Relaxed point defects in AlGa2Ni3 (Cmcm)

Each is one defect in a periodic cell, named by the atoms that it adds and removes. Nearby atoms may have rearranged, and its site needn't be the most stable one. Unless it was free, the lattice is the bulk crystal's, which may come from another functional.

One interstitial H atom (Al4Ga8HNi12), relaxed in r2SCAN with the lattice free:
25
Lattice="-2.0793 6.1461 -0.0142 -4.0892 0.0367 -5.7591 -4.0704 0.0159 5.746" pbc="T T T"
Ga -6.231 4.181 -4.388
Al -4.107 2.091 -4.332
Ni -4.115 0.046 -2.89
Ni -6.26 1.978 -2.884
H -5.155 3.119 -2.897
Ni -4.049 4.259 -2.91
Al -6.202 4.146 -1.462
Ga -8.222 6.146 -1.464
Ga -2.078 0.039 -1.426
Ga -4.078 2.056 -1.406
Ni -6.154 2.081 -0.076
Ni -4.169 4.117 -0.064
Ni -2.051 2.084 0.029
Ni -8.226 4.172 0.028
Ni -6.201 6.146 0.006
Ga -2.064 0.015 1.405
Ga -6.158 0.107 1.415
Al -4.141 2.084 1.409
Ga -6.152 4.093 1.404
Ni -4.124 4.115 2.834
Ni -4.106 0.035 2.863
Ni -6.167 2.101 2.877
Ga -4.139 2.124 4.307
Al -6.15 4.132 4.302
Ni -4.09 0.07 5.705
